Relaxed structures from a DFT study of the recoil ejection of O from the surface of a monolayer of MoS2, then modified (S replaced by O: 0.7 per nm²)

They can include metastable forms, forms that only their symmetry keeps from distorting, and reference structures, such as a clean host or a free molecule. Many lattices were held, and may come from another functional. Learned potentials proposed many of the starting structures, and made any amorphous part.

A slab (16 Mo, 1 O and 31 S atoms), relaxed in r2SCAN:
48
Lattice="12.6927 0 0 -6.3464 10.9922 0 0 0 17.1" pbc="T T F"
S 1.587 0.917 1.861
S 4.758 0.93 2.002
S 7.933 0.927 2.03
S 11.108 0.931 2.002
S -0.01 3.658 2.002
S 3.184 3.657 2.002
S 6.348 3.667 2.031
S 9.519 3.667 2.031
S -1.595 6.409 2.03
S 1.587 6.409 2.017
S 4.769 6.409 2.03
S 7.933 6.413 2.031
S -3.185 9.157 2.002
S -0.004 9.164 2.017
S 3.178 9.164 2.017
S 6.359 9.157 2.002
Mo 0.063 1.798 3.511
Mo 3.111 1.798 3.511
Mo -4.76 10.15 3.511
Mo 6.333 1.836 3.584
Mo 9.533 1.836 3.584
Mo -1.582 4.569 3.584
Mo 1.587 4.562 3.56
Mo 4.755 4.569 3.584
Mo 7.933 4.582 3.591
Mo -3.182 7.34 3.584
Mo -0.004 7.328 3.575
Mo 3.177 7.328 3.575
Mo 6.355 7.34 3.584
Mo -1.604 10.088 3.561
Mo 1.587 10.082 3.575
Mo 4.777 10.088 3.561
O 1.587 0.917 4.603
S 4.689 0.923 5.114
S 7.933 0.917 5.137
S 11.177 0.924 5.114
S 0.031 3.601 5.114
S 3.143 3.601 5.114
S 6.338 3.661 5.145
S 9.528 3.661 5.145
S -1.586 6.414 5.137
S 1.587 6.397 5.122
S 4.759 6.414 5.137
S 7.933 6.423 5.145
S -3.214 9.22 5.114
S -0.014 9.17 5.123
S 3.188 9.17 5.123
S 6.387 9.22 5.114
